Relaxed structures from a DFT study of an adlayer of atomic P on Al/Co-terminated CoAl(110)

They can include metastable forms and reference structures, such as a clean host or a free molecule. Learned potentials proposed many of the starting structures, and made any amorphous part.

A slab (Al32Co32P), relaxed in rev-vdW-DF2 with the first 32 atoms held:
65
Lattice="9.8332 0 0 -3.2777 9.2708 0 0 0 22.5" pbc="T T F"
Al 0 0 6
Co 2.458 0 6
Al 4.917 0 6
Co 7.375 0 6
Co -0.819 2.318 6
Al 1.639 2.318 6
Co 4.097 2.318 6
Al 6.555 2.318 6
Al -1.639 4.635 6
Co 0.819 4.635 6
Al 3.278 4.635 6
Co 5.736 4.635 6
Co -2.458 6.953 6
Al 0 6.953 6
Co 2.458 6.953 6
Al 4.917 6.953 6
Co 0.819 1.159 8.007
Al 3.278 1.159 8.007
Co 5.736 1.159 8.007
Al 8.194 1.159 8.007
Al 0 3.477 8.007
Co 2.458 3.477 8.007
Al 4.917 3.477 8.007
Co 7.375 3.477 8.007
Co -0.819 5.794 8.007
Al 1.639 5.794 8.007
Co 4.097 5.794 8.007
Al 6.555 5.794 8.007
Al -1.639 8.112 8.007
Co 0.819 8.112 8.007
Al 3.278 8.112 8.007
Co 5.736 8.112 8.007
Al 0 0 10.007
Al 4.917 0 10.027
Co 7.363 0.009 10.011
Al 1.633 2.322 10.013
Co 4.109 2.31 10.011
Al 6.56 2.325 10.011
Co 9.008 2.319 9.997
Al -1.639 4.635 10.024
Co 0.816 4.641 9.997
Al 3.278 4.635 10.007
Co 5.739 4.63 9.997
Al -0.005 6.946 10.011
Al 4.923 6.949 10.013
Co -2.452 6.952 9.997
Co 2.446 6.961 10.011
Co -0.808 9.262 10.011
Co 0.797 1.154 11.929
Co 2.455 3.499 11.929
Co 7.363 3.459 11.946
Co -0.807 5.811 11.946
Co 4.1 5.772 11.929
Co 5.758 8.117 11.929
Co 5.721 1.138 12.033
Co 0.834 8.133 12.033
Al 3.203 1.212 12.114
Al 0 3.477 12.132
Al 6.556 5.794 12.132
Al 3.352 8.059 12.114
Al 8.197 1.147 12.153
Al 4.905 3.475 12.153
Al 1.651 5.795 12.153
Al -1.642 8.124 12.153
P 4.917 0 13.671

A slab (Al32Co32P), relaxed in rev-vdW-DF2 with the first 32 atoms held:
65
Lattice="9.8332 0 0 -3.2777 9.2708 0 0 0 22.5" pbc="T T F"
Al 0 0 6
Co 2.458 0 6
Al 4.917 0 6
Co 7.375 0 6
Co -0.819 2.318 6
Al 1.639 2.318 6
Co 4.097 2.318 6
Al 6.555 2.318 6
Al -1.639 4.635 6
Co 0.819 4.635 6
Al 3.278 4.635 6
Co 5.736 4.635 6
Co -2.458 6.953 6
Al 0 6.953 6
Co 2.458 6.953 6
Al 4.917 6.953 6
Co 0.819 1.159 8.007
Al 3.278 1.159 8.007
Co 5.736 1.159 8.007
Al 8.194 1.159 8.007
Al 0 3.477 8.007
Co 2.458 3.477 8.007
Al 4.917 3.477 8.007
Co 7.375 3.477 8.007
Co -0.819 5.794 8.007
Al 1.639 5.794 8.007
Co 4.097 5.794 8.007
Al 6.555 5.794 8.007
Al -1.639 8.112 8.007
Co 0.819 8.112 8.007
Al 3.278 8.112 8.007
Co 5.736 8.112 8.007
Co 2.458 0 10.006
Co 7.375 0 10.005
Al 9.828 0.007 10.047
Co -0.799 2.346 9.967
Al 1.659 2.324 10.004
Co 4.13 2.295 10.022
Al 6.564 2.315 10.046
Co 0.819 4.635 9.988
Al 3.28 4.616 10.002
Co 5.736 4.635 10.006
Al -1.64 4.656 10.003
Al -0.02 6.948 10.003
Co 2.438 6.925 9.967
Al 4.908 6.955 10.047
Co 7.342 6.976 10.022
Al 1.644 9.263 10.048
Co 0.902 1.208 11.934
Co 2.495 3.45 11.938
Co 7.395 3.571 11.933
Co 4.077 5.699 11.934
Co -0.856 5.82 11.938
Co 0.737 8.062 11.934
Al 8.338 1.363 12.009
Al 3.134 7.906 12.011
Al 3.335 1.141 12.145
Co 5.867 1.067 12.077
Al 4.953 3.427 12.144
Al 0.041 3.534 12.145
Al 1.598 5.736 12.145
Al 6.519 5.843 12.144
Al -1.696 8.129 12.145
Co 5.607 8.204 12.077
P 7.376 0 13.601

A slab (Al32Co32P4), relaxed in rev-vdW-DF2 with the first 32 atoms held:
68
Lattice="9.8332 0 0 -3.2777 9.2708 0 0 0 22.5" pbc="T T F"
Al 0 0 6
Co 2.458 0 6
Al 4.917 0 6
Co 7.375 0 6
Co -0.819 2.318 6
Al 1.639 2.318 6
Co 4.097 2.318 6
Al 6.555 2.318 6
Al -1.639 4.635 6
Co 0.819 4.635 6
Al 3.278 4.635 6
Co 5.736 4.635 6
Co -2.458 6.953 6
Al 0 6.953 6
Co 2.458 6.953 6
Al 4.917 6.953 6
Co 0.819 1.159 8.007
Al 3.278 1.159 8.007
Co 5.736 1.159 8.007
Al 8.194 1.159 8.007
Al 0 3.477 8.007
Co 2.458 3.477 8.007
Al 4.917 3.477 8.007
Co 7.375 3.477 8.007
Co -0.819 5.794 8.007
Al 1.639 5.794 8.007
Co 4.097 5.794 8.007
Al 6.555 5.794 8.007
Al -1.639 8.112 8.007
Co 0.819 8.112 8.007
Al 3.278 8.112 8.007
Co 5.736 8.112 8.007
Al 0 -0.001 9.992
Al 4.917 -0.001 10.006
Co 7.38 0.004 10.025
Al 1.639 2.317 10.006
Co 4.102 2.322 10.024
Al 6.556 2.317 9.992
Co 9.011 2.312 10.024
Al -1.639 4.635 10.006
Co 0.824 4.64 10.025
Al 3.278 4.635 9.992
Co 5.733 4.629 10.024
Co 2.455 6.947 10.024
Co -2.454 6.958 10.025
Al 0 6.953 9.992
Al 4.917 6.952 10.006
Co -0.822 9.265 10.024
Co 0.825 1.163 12.007
Co 5.733 1.151 12.008
Co 2.455 3.469 12.008
Co 7.381 3.482 12.007
Co -0.823 5.787 12.007
Co 4.103 5.799 12.007
Co 0.825 8.117 12.007
Co 5.733 8.104 12.008
Al 3.279 1.159 12.081
Al 8.195 1.159 12.143
Al 0.001 3.477 12.083
Al 4.917 3.477 12.144
Al 1.639 5.794 12.143
Al 6.556 5.795 12.084
Al -1.639 8.112 12.144
Al 3.279 8.112 12.082
P 4.916 -0.001 13.666
P 1.638 2.317 13.666
P 8.193 4.635 13.666
P 4.915 6.953 13.666

A slab (Al32Co32P4), relaxed in rev-vdW-DF2 with the first 32 atoms held:
68
Lattice="9.8332 0 0 -3.2777 9.2708 0 0 0 22.5" pbc="T T F"
Al 0 0 6
Co 2.458 0 6
Al 4.917 0 6
Co 7.375 0 6
Co -0.819 2.318 6
Al 1.639 2.318 6
Co 4.097 2.318 6
Al 6.555 2.318 6
Al -1.639 4.635 6
Co 0.819 4.635 6
Al 3.278 4.635 6
Co 5.736 4.635 6
Co -2.458 6.953 6
Al 0 6.953 6
Co 2.458 6.953 6
Al 4.917 6.953 6
Co 0.819 1.159 8.007
Al 3.278 1.159 8.007
Co 5.736 1.159 8.007
Al 8.194 1.159 8.007
Al 0 3.477 8.007
Co 2.458 3.477 8.007
Al 4.917 3.477 8.007
Co 7.375 3.477 8.007
Co -0.819 5.794 8.007
Al 1.639 5.794 8.007
Co 4.097 5.794 8.007
Al 6.555 5.794 8.007
Al -1.639 8.112 8.007
Co 0.819 8.112 8.007
Al 3.278 8.112 8.007
Co 5.736 8.112 8.007
Al 0.001 0 9.997
Co 2.46 -0.001 10.024
Al 4.917 0 9.997
Co 7.376 -0.001 10.024
Co -0.818 2.317 10.023
Al 1.639 2.317 10.009
Co 4.098 2.317 10.023
Al 6.556 2.317 10.009
Al -1.639 4.635 9.997
Co 0.821 4.635 10.024
Al 3.278 4.635 9.997
Co 5.737 4.635 10.024
Co -2.457 6.952 10.023
Al 0 6.953 10.009
Co 2.459 6.952 10.023
Al 4.917 6.953 10.009
Co 0.851 1.2 12.017
Co 5.767 1.199 12.017
Co 2.43 3.433 12.017
Co 7.347 3.433 12.017
Co -0.788 5.835 12.017
Co 4.129 5.835 12.017
Co 0.792 8.069 12.017
Co 5.708 8.069 12.017
Al 3.339 1.115 12.105
Al 8.256 1.115 12.105
Al -0.06 3.519 12.102
Al 4.857 3.519 12.102
Al 1.7 5.751 12.105
Al 6.617 5.751 12.106
Al -1.699 8.154 12.102
Al 3.218 8.154 12.102
P 1.638 2.318 13.683
P 6.555 2.318 13.682
P 0 6.954 13.683
P 4.915 6.954 13.683

A slab (Al32Co32P5), relaxed in rev-vdW-DF2 with the first 32 atoms held:
69
Lattice="9.8332 0 0 -3.2777 9.2708 0 0 0 22.5" pbc="T T F"
Al 0 0 6
Co 2.458 0 6
Al 4.917 0 6
Co 7.375 0 6
Co -0.819 2.318 6
Al 1.639 2.318 6
Co 4.097 2.318 6
Al 6.555 2.318 6
Al -1.639 4.635 6
Co 0.819 4.635 6
Al 3.278 4.635 6
Co 5.736 4.635 6
Co -2.458 6.953 6
Al 0 6.953 6
Co 2.458 6.953 6
Al 4.917 6.953 6
Co 0.819 1.159 8.007
Al 3.278 1.159 8.007
Co 5.736 1.159 8.007
Al 8.194 1.159 8.007
Al 0 3.477 8.007
Co 2.458 3.477 8.007
Al 4.917 3.477 8.007
Co 7.375 3.477 8.007
Co -0.819 5.794 8.007
Al 1.639 5.794 8.007
Co 4.097 5.794 8.007
Al 6.555 5.794 8.007
Al -1.639 8.112 8.007
Co 0.819 8.112 8.007
Al 3.278 8.112 8.007
Co 5.736 8.112 8.007
Al 0 0 10.003
Co 2.449 0.006 10.042
Al 4.917 0 9.995
Co -0.811 2.311 10.042
Al 1.638 2.317 9.999
Co 4.096 2.317 10.018
Al 6.556 2.317 10.005
Al -1.639 4.635 9.995
Co 0.819 4.634 10.018
Al 3.278 4.635 9.975
Co 5.737 4.637 10.018
Al -0.001 6.954 10.005
Co 2.46 6.954 10.018
Al 4.917 6.954 9.999
Co 7.366 6.96 10.042
Co 4.106 9.265 10.042
Co 5.759 1.199 12.007
Co 7.345 3.442 12.007
Co 2.444 3.457 11.97
Co -0.79 5.829 12.007
Co 4.111 5.814 11.97
Co 0.796 8.072 12.007
Al 3.343 1.127 12.111
Al 8.219 1.141 12.125
Co 0.848 1.199 12.085
Al -0.052 3.527 12.111
Al 4.868 3.511 12.1
Al 6.608 5.744 12.111
Al 1.688 5.76 12.1
Al -1.663 8.129 12.125
Al 3.213 8.144 12.111
Co 5.707 8.071 12.085
P 6.589 2.294 13.686
P 1.726 2.441 13.708
P 4.829 6.829 13.708
P -0.034 6.977 13.686
P 0 0 13.783

A slab (Al32Co32P5), relaxed in rev-vdW-DF2 with the first 32 atoms held:
69
Lattice="9.8332 0 0 -3.2777 9.2708 0 0 0 22.5" pbc="T T F"
Al 0 0 6
Co 2.458 0 6
Al 4.917 0 6
Co 7.375 0 6
Co -0.819 2.318 6
Al 1.639 2.318 6
Co 4.097 2.318 6
Al 6.555 2.318 6
Al -1.639 4.635 6
Co 0.819 4.635 6
Al 3.278 4.635 6
Co 5.736 4.635 6
Co -2.458 6.953 6
Al 0 6.953 6
Co 2.458 6.953 6
Al 4.917 6.953 6
Co 0.819 1.159 8.007
Al 3.278 1.159 8.007
Co 5.736 1.159 8.007
Al 8.194 1.159 8.007
Al 0 3.477 8.007
Co 2.458 3.477 8.007
Al 4.917 3.477 8.007
Co 7.375 3.477 8.007
Co -0.819 5.794 8.007
Al 1.639 5.794 8.007
Co 4.097 5.794 8.007
Al 6.555 5.794 8.007
Al -1.639 8.112 8.007
Co 0.819 8.112 8.007
Al 3.278 8.112 8.007
Co 5.736 8.112 8.007
Al -0.001 0.001 9.993
Co 7.367 0.012 10.043
Al 1.639 2.318 10.003
Co 4.111 2.315 10.042
Al 6.555 2.317 10.011
Co 9 2.321 10.042
Al -1.638 4.637 9.996
Co 0.824 4.639 10.019
Al 3.279 4.634 9.993
Co 5.744 4.623 10.042
Co 2.457 6.948 10.019
Co -2.457 6.958 10.019
Al 0 6.953 9.966
Al 4.916 6.953 10.003
Co -0.824 9.268 10.019
Al 1.638 9.27 9.995
Co 0.832 1.18 12
Co 2.445 3.456 12
Co -0.813 5.804 11.955
Co 4.113 5.814 12.001
Co 0.813 8.103 11.956
Co 5.721 8.092 12
Al 3.275 1.141 12.1
Al 8.244 1.123 12.148
Co 5.737 1.161 12.088
Al 0.002 3.495 12.101
Al 4.867 3.512 12.146
Co 7.373 3.474 12.088
Al 1.647 5.789 12.126
Al 6.573 5.802 12.1
Al -1.647 8.118 12.126
Al 3.261 8.104 12.099
P 1.639 2.318 13.675
P -1.541 4.77 13.709
P 4.917 6.954 13.676
P 1.542 9.135 13.709
P 6.555 2.319 13.775

A slab (Al32Co32P5), relaxed in rev-vdW-DF2 with the first 32 atoms held:
69
Lattice="9.8332 0 0 -3.2777 9.2708 0 0 0 22.5" pbc="T T F"
Al 0 0 6
Co 2.458 0 6
Al 4.917 0 6
Co 7.375 0 6
Co -0.819 2.318 6
Al 1.639 2.318 6
Co 4.097 2.318 6
Al 6.555 2.318 6
Al -1.639 4.635 6
Co 0.819 4.635 6
Al 3.278 4.635 6
Co 5.736 4.635 6
Co -2.458 6.953 6
Al 0 6.953 6
Co 2.458 6.953 6
Al 4.917 6.953 6
Co 0.819 1.159 8.007
Al 3.278 1.159 8.007
Co 5.736 1.159 8.007
Al 8.194 1.159 8.007
Al 0 3.477 8.007
Co 2.458 3.477 8.007
Al 4.917 3.477 8.007
Co 7.375 3.477 8.007
Co -0.819 5.794 8.007
Al 1.639 5.794 8.007
Co 4.097 5.794 8.007
Al 6.555 5.794 8.007
Al -1.639 8.112 8.007
Co 0.819 8.112 8.007
Al 3.278 8.112 8.007
Co 5.736 8.112 8.007
Al 4.92 0.027 9.998
Al 1.637 2.316 10.012
Al 6.544 2.316 10.002
Co 9.005 2.299 9.993
Al -1.622 4.643 10.03
Co 0.827 4.622 10.005
Al 3.272 4.644 10.015
Co 5.74 4.64 10.029
Co -2.447 6.933 10.037
Al -0.008 6.939 10.012
Al 4.926 6.945 10.001
Co 2.463 6.988 9.981
Al 6.562 9.246 10.001
Co -0.813 9.269 10.016
Co 4.093 9.269 10.026
Co 4.086 2.33 10.055
Co 0.803 1.058 11.982
Al -0.063 3.34 12.034
Co 7.329 3.43 11.976
Co -0.708 5.733 12.049
Co 4.101 5.764 11.999
Al 1.683 5.965 11.973
Co 5.794 8.098 12.02
Co 0.858 8.218 11.959
Al 8.185 1.13 12.08
Al 3.205 1.213 12.126
Co 5.72 1.155 12.126
Co 2.423 3.53 12.067
Al 4.897 3.476 12.116
Al 6.594 5.762 12.148
Al -1.555 8.041 12.113
Al 3.36 8.083 12.107
P 9.811 0.019 13.686
P 1.577 9.15 13.732
P 6.712 2.391 13.75
P 0.91 4.647 13.788
P 3.196 4.842 13.761

A slab (Al32Co32P5), relaxed in rev-vdW-DF2 with the first 32 atoms held:
69
Lattice="9.8332 0 0 -3.2777 9.2708 0 0 0 22.5" pbc="T T F"
Al 0 0 6
Co 2.458 0 6
Al 4.917 0 6
Co 7.375 0 6
Co -0.819 2.318 6
Al 1.639 2.318 6
Co 4.097 2.318 6
Al 6.555 2.318 6
Al -1.639 4.635 6
Co 0.819 4.635 6
Al 3.278 4.635 6
Co 5.736 4.635 6
Co -2.458 6.953 6
Al 0 6.953 6
Co 2.458 6.953 6
Al 4.917 6.953 6
Co 0.819 1.159 8.007
Al 3.278 1.159 8.007
Co 5.736 1.159 8.007
Al 8.194 1.159 8.007
Al 0 3.477 8.007
Co 2.458 3.477 8.007
Al 4.917 3.477 8.007
Co 7.375 3.477 8.007
Co -0.819 5.794 8.007
Al 1.639 5.794 8.007
Co 4.097 5.794 8.007
Al 6.555 5.794 8.007
Al -1.639 8.112 8.007
Co 0.819 8.112 8.007
Al 3.278 8.112 8.007
Co 5.736 8.112 8.007
Al 0.004 0.003 10.006
Co 2.452 0.008 10.026
Al 4.923 -0.001 10.003
Co 7.374 0.001 10.03
Co -0.812 2.314 10.033
Al 1.633 2.323 10.009
Co 4.092 2.321 10.039
Al 6.554 2.313 10.002
Al -1.635 4.646 9.991
Co 0.834 4.623 10.028
Al 3.269 4.636 10.006
Co 5.732 4.636 10.017
Al -0.006 6.945 9.999
Co 2.459 6.952 10.014
Al 4.917 6.952 9.985
Co 7.36 6.963 10.011
Co -0.837 5.786 11.917
Co 7.36 3.459 11.976
Co 4.073 5.781 11.975
Co 0.864 8.137 11.985
Co 5.765 8.124 11.989
Co 5.742 1.136 12.099
Co 0.796 1.173 12.085
Al 3.269 1.16 12.059
Al 8.181 1.163 12.11
Al -0.053 3.512 12.143
Co 2.424 3.505 12.112
Al 4.925 3.482 12.088
Al 1.582 5.841 12.137
Al 6.553 5.784 12.126
Al -1.58 8.073 12.115
Al 3.319 8.077 12.113
P 4.667 0.008 13.744
P 6.598 2.443 13.733
P 3.421 4.709 13.726
P 6.451 9.215 13.724
P 1.851 2.149 13.803

A slab (Al32Co32P6), relaxed in rev-vdW-DF2 with the first 32 atoms held:
70
Lattice="9.8332 0 0 -3.2777 9.2708 0 0 0 22.5" pbc="T T F"
Al 0 0 6
Co 2.458 0 6
Al 4.917 0 6
Co 7.375 0 6
Co -0.819 2.318 6
Al 1.639 2.318 6
Co 4.097 2.318 6
Al 6.555 2.318 6
Al -1.639 4.635 6
Co 0.819 4.635 6
Al 3.278 4.635 6
Co 5.736 4.635 6
Co -2.458 6.953 6
Al 0 6.953 6
Co 2.458 6.953 6
Al 4.917 6.953 6
Co 0.819 1.159 8.007
Al 3.278 1.159 8.007
Co 5.736 1.159 8.007
Al 8.194 1.159 8.007
Al 0 3.477 8.007
Co 2.458 3.477 8.007
Al 4.917 3.477 8.007
Co 7.375 3.477 8.007
Co -0.819 5.794 8.007
Al 1.639 5.794 8.007
Co 4.097 5.794 8.007
Al 6.555 5.794 8.007
Al -1.639 8.112 8.007
Co 0.819 8.112 8.007
Al 3.278 8.112 8.007
Co 5.736 8.112 8.007
Al 0 0 9.987
Co 2.449 0.003 10.038
Al 4.917 0 9.999
Co -0.813 2.31 10.037
Al 1.639 2.318 9.983
Co 4.091 2.326 10.038
Al 6.555 2.318 9.992
Al -1.639 4.635 9.999
Co 0.829 4.632 10.037
Al 3.278 4.636 9.987
Co 5.726 4.639 10.038
Co 2.464 6.945 10.037
Al 0 6.953 9.992
Al 4.916 6.953 9.983
Co 7.369 6.961 10.038
Co 4.107 9.268 10.037
Co 0.809 1.146 12.031
Co 5.713 1.127 11.995
Co 2.468 3.49 12.031
Co 7.398 3.509 11.995
Co -0.842 5.763 11.995
Co 4.088 5.781 12.031
Co 0.842 8.144 11.995
Co 5.745 8.126 12.031
Al 3.268 1.165 12.117
Al 8.135 1.201 12.126
Al 4.976 3.435 12.127
Al 0.009 3.47 12.118
Al 1.58 5.836 12.127
Al 6.546 5.801 12.117
Al -1.58 8.071 12.127
Al 3.287 8.105 12.118
P 4.914 0 13.687
P 9.824 0.006 13.73
P 1.642 2.315 13.748
P -1.64 4.638 13.687
P 3.277 4.636 13.73
P 4.92 6.951 13.748

A slab (Al32Co32P6), relaxed in rev-vdW-DF2 with the first 32 atoms held:
70
Lattice="9.8332 0 0 -3.2777 9.2708 0 0 0 22.5" pbc="T T F"
Al 0 0 6
Co 2.458 0 6
Al 4.917 0 6
Co 7.375 0 6
Co -0.819 2.318 6
Al 1.639 2.318 6
Co 4.097 2.318 6
Al 6.555 2.318 6
Al -1.639 4.635 6
Co 0.819 4.635 6
Al 3.278 4.635 6
Co 5.736 4.635 6
Co -2.458 6.953 6
Al 0 6.953 6
Co 2.458 6.953 6
Al 4.917 6.953 6
Co 0.819 1.159 8.007
Al 3.278 1.159 8.007
Co 5.736 1.159 8.007
Al 8.194 1.159 8.007
Al 0 3.477 8.007
Co 2.458 3.477 8.007
Al 4.917 3.477 8.007
Co 7.375 3.477 8.007
Co -0.819 5.794 8.007
Al 1.639 5.794 8.007
Co 4.097 5.794 8.007
Al 6.555 5.794 8.007
Al -1.639 8.112 8.007
Co 0.819 8.112 8.007
Al 3.278 8.112 8.007
Co 5.736 8.112 8.007
Al 9.831 0.001 9.984
Co -0.819 2.319 10.018
Al 1.646 2.321 10.003
Co 4.092 2.321 10.033
Al 6.557 2.317 9.984
Al -1.638 4.644 10.004
Co 0.818 4.633 10.028
Al 3.286 4.63 10.003
Co 5.731 4.639 10.033
Co -2.453 6.95 10.033
Al 4.916 6.946 10.003
Al -0.008 6.959 10.004
Co 2.46 6.955 10.028
Co -0.815 9.267 10.033
Al 1.631 9.267 10.004
Co 4.096 9.27 10.018
Co 5.721 1.137 11.972
Co 0.834 1.18 11.972
Co 7.39 3.498 11.972
Al 1.641 5.793 11.987
Co 5.72 8.092 11.972
Al 3.277 1.159 12.136
Al 8.194 1.159 12.117
Al 4.968 3.44 12.116
Al -0.005 3.471 12.093
Co 2.499 3.473 12.097
Co -0.835 5.832 12.099
Co 4.114 5.757 12.098
Al 6.556 5.795 12.136
Al -1.69 8.148 12.114
Co 0.778 8.114 12.1
Al 3.282 8.119 12.093
P 5.025 0.064 13.73
P 1.528 2.256 13.729
P 8.17 4.512 13.729
P 4.939 7.078 13.729
P 2.953 4.864 13.806
P 0.334 6.716 13.807

A slab (Al32Co32P6), relaxed in rev-vdW-DF2 with the first 32 atoms held:
70
Lattice="9.8332 0 0 -3.2777 9.2708 0 0 0 22.5" pbc="T T F"
Al 0 0 6
Co 2.458 0 6
Al 4.917 0 6
Co 7.375 0 6
Co -0.819 2.318 6
Al 1.639 2.318 6
Co 4.097 2.318 6
Al 6.555 2.318 6
Al -1.639 4.635 6
Co 0.819 4.635 6
Al 3.278 4.635 6
Co 5.736 4.635 6
Co -2.458 6.953 6
Al 0 6.953 6
Co 2.458 6.953 6
Al 4.917 6.953 6
Co 0.819 1.159 8.007
Al 3.278 1.159 8.007
Co 5.736 1.159 8.007
Al 8.194 1.159 8.007
Al 0 3.477 8.007
Co 2.458 3.477 8.007
Al 4.917 3.477 8.007
Co 7.375 3.477 8.007
Co -0.819 5.794 8.007
Al 1.639 5.794 8.007
Co 4.097 5.794 8.007
Al 6.555 5.794 8.007
Al -1.639 8.112 8.007
Co 0.819 8.112 8.007
Al 3.278 8.112 8.007
Co 5.736 8.112 8.007
Al 0.001 0.001 9.997
Co 2.452 0.007 10.034
Al 4.918 0.001 9.997
Co 7.369 0.007 10.034
Al 1.639 2.318 10.002
Al 6.555 2.318 10.002
Co 0.826 4.628 10.034
Al 3.277 4.635 9.997
Co 5.742 4.628 10.034
Al 8.193 4.635 9.997
Co -2.458 6.953 10.012
Al 0 6.953 9.978
Co 2.458 6.953 10.013
Al 4.917 6.953 9.978
Co -0.819 2.318 10.058
Co 4.097 2.318 10.058
Co -0.841 5.777 11.967
Co 4.076 5.777 11.967
Co 0.84 8.129 11.967
Co 5.757 8.129 11.967
Co 0.803 1.129 12.08
Co 5.719 1.13 12.08
Al 3.251 1.161 12.121
Al 8.168 1.161 12.121
Al 0.026 3.475 12.121
Co 2.475 3.505 12.08
Al 4.943 3.475 12.121
Co 7.392 3.506 12.08
Al 1.597 5.836 12.107
Al 6.514 5.836 12.106
Al -1.597 8.07 12.106
Al 3.32 8.07 12.106
P -1.498 4.713 13.72
P 3.417 4.714 13.719
P 1.5 9.192 13.72
P 6.415 9.194 13.719
P 1.638 2.319 13.784
P 6.557 2.316 13.784

A slab (Al32Co32P6), relaxed in rev-vdW-DF2 with the first 32 atoms held:
70
Lattice="9.8332 0 0 -3.2777 9.2708 0 0 0 22.5" pbc="T T F"
Al 0 0 6
Co 2.458 0 6
Al 4.917 0 6
Co 7.375 0 6
Co -0.819 2.318 6
Al 1.639 2.318 6
Co 4.097 2.318 6
Al 6.555 2.318 6
Al -1.639 4.635 6
Co 0.819 4.635 6
Al 3.278 4.635 6
Co 5.736 4.635 6
Co -2.458 6.953 6
Al 0 6.953 6
Co 2.458 6.953 6
Al 4.917 6.953 6
Co 0.819 1.159 8.007
Al 3.278 1.159 8.007
Co 5.736 1.159 8.007
Al 8.194 1.159 8.007
Al 0 3.477 8.007
Co 2.458 3.477 8.007
Al 4.917 3.477 8.007
Co 7.375 3.477 8.007
Co -0.819 5.794 8.007
Al 1.639 5.794 8.007
Co 4.097 5.794 8.007
Al 6.555 5.794 8.007
Al -1.639 8.112 8.007
Co 0.819 8.112 8.007
Al 3.278 8.112 8.007
Co 5.736 8.112 8.007
Al 0.008 0.011 10.028
Co 7.375 0.009 10.039
Al 1.628 2.32 10.006
Co 4.112 2.319 9.997
Al 6.545 2.3 10.02
Co 9.014 2.312 10.048
Co 0.815 4.636 10.028
Al 3.282 4.642 9.981
Co 5.737 4.625 10.017
Al 8.191 4.634 9.993
Al 4.92 6.948 9.999
Co -2.459 6.954 10.013
Al 0.005 6.958 9.998
Co 2.454 6.955 10.021
Co -0.819 9.266 10.023
Al 1.641 9.268 10.006
Al 3.289 1.221 11.963
Co 7.32 3.422 11.991
Co 2.438 3.494 11.96
Co 4.133 5.826 12.007
Co -0.79 5.851 11.982
Co 5.696 8.048 12.005
Al 8.247 1.106 12.131
Co 0.882 1.2 12.09
Al -0.094 3.518 12.112
Al 4.854 3.513 12.109
Al 6.616 5.742 12.089
Al 1.697 5.757 12.106
Co 0.863 8.049 12.072
Al -1.698 8.124 12.079
Al 3.271 8.113 12.069
Co 5.693 1.139 12.175
P 6.671 2.387 13.742
P -0.043 6.843 13.731
P 4.934 6.928 13.689
P 4.469 0.138 13.84
P 1.555 2.722 13.798
P 2.054 0.593 14.061

A slab (Al32Co32P8), relaxed in rev-vdW-DF2 with the first 32 atoms held:
72
Lattice="9.8332 0 0 -3.2777 9.2708 0 0 0 22.5" pbc="T T F"
Al 0 0 6
Co 2.458 0 6
Al 4.917 0 6
Co 7.375 0 6
Co -0.819 2.318 6
Al 1.639 2.318 6
Co 4.097 2.318 6
Al 6.555 2.318 6
Al -1.639 4.635 6
Co 0.819 4.635 6
Al 3.278 4.635 6
Co 5.736 4.635 6
Co -2.458 6.953 6
Al 0 6.953 6
Co 2.458 6.953 6
Al 4.917 6.953 6
Co 0.819 1.159 8.007
Al 3.278 1.159 8.007
Co 5.736 1.159 8.007
Al 8.194 1.159 8.007
Al 0 3.477 8.007
Co 2.458 3.477 8.007
Al 4.917 3.477 8.007
Co 7.375 3.477 8.007
Co -0.819 5.794 8.007
Al 1.639 5.794 8.007
Co 4.097 5.794 8.007
Al 6.555 5.794 8.007
Al -1.639 8.112 8.007
Co 0.819 8.112 8.007
Al 3.278 8.112 8.007
Co 5.736 8.112 8.007
Al 0.008 0.015 10.017
Co 7.376 0.01 10.027
Al 1.626 2.322 9.999
Co 4.101 2.336 10.008
Al 6.548 2.299 10.007
Co 0.817 4.641 10.042
Al 3.281 4.644 9.995
Co 5.739 4.624 10.045
Al 8.192 4.635 9.99
Co -2.452 6.948 10.023
Co 2.457 6.948 10.03
Al 4.915 6.947 9.993
Al 0.003 6.956 9.992
Co -0.825 9.264 10.016
Al 1.645 9.268 9.988
Co 9.009 2.313 10.053
Al 3.286 1.2 11.93
Co 2.442 3.505 12.031
Co 0.877 8.07 12.033
Co 5.7 8.08 11.962
Co 5.698 1.088 12.114
Al 8.226 1.106 12.136
Co 0.884 1.192 12.084
Co 7.368 3.428 12.053
Al -0.053 3.49 12.067
Al 4.911 3.459 12.087
Co -0.794 5.83 12.062
Al 1.674 5.787 12.111
Co 4.102 5.81 12.091
Al 6.571 5.787 12.07
Al -1.692 8.12 12.076
Al 3.299 8.101 12.081
P 8.06 4.705 13.75
P 5.137 6.979 13.732
P 4.479 0.153 13.802
P 6.459 2.367 13.77
P 3.455 4.489 13.796
P 0.083 6.926 13.765
P 1.388 2.715 13.874
P 2.047 0.619 14.038
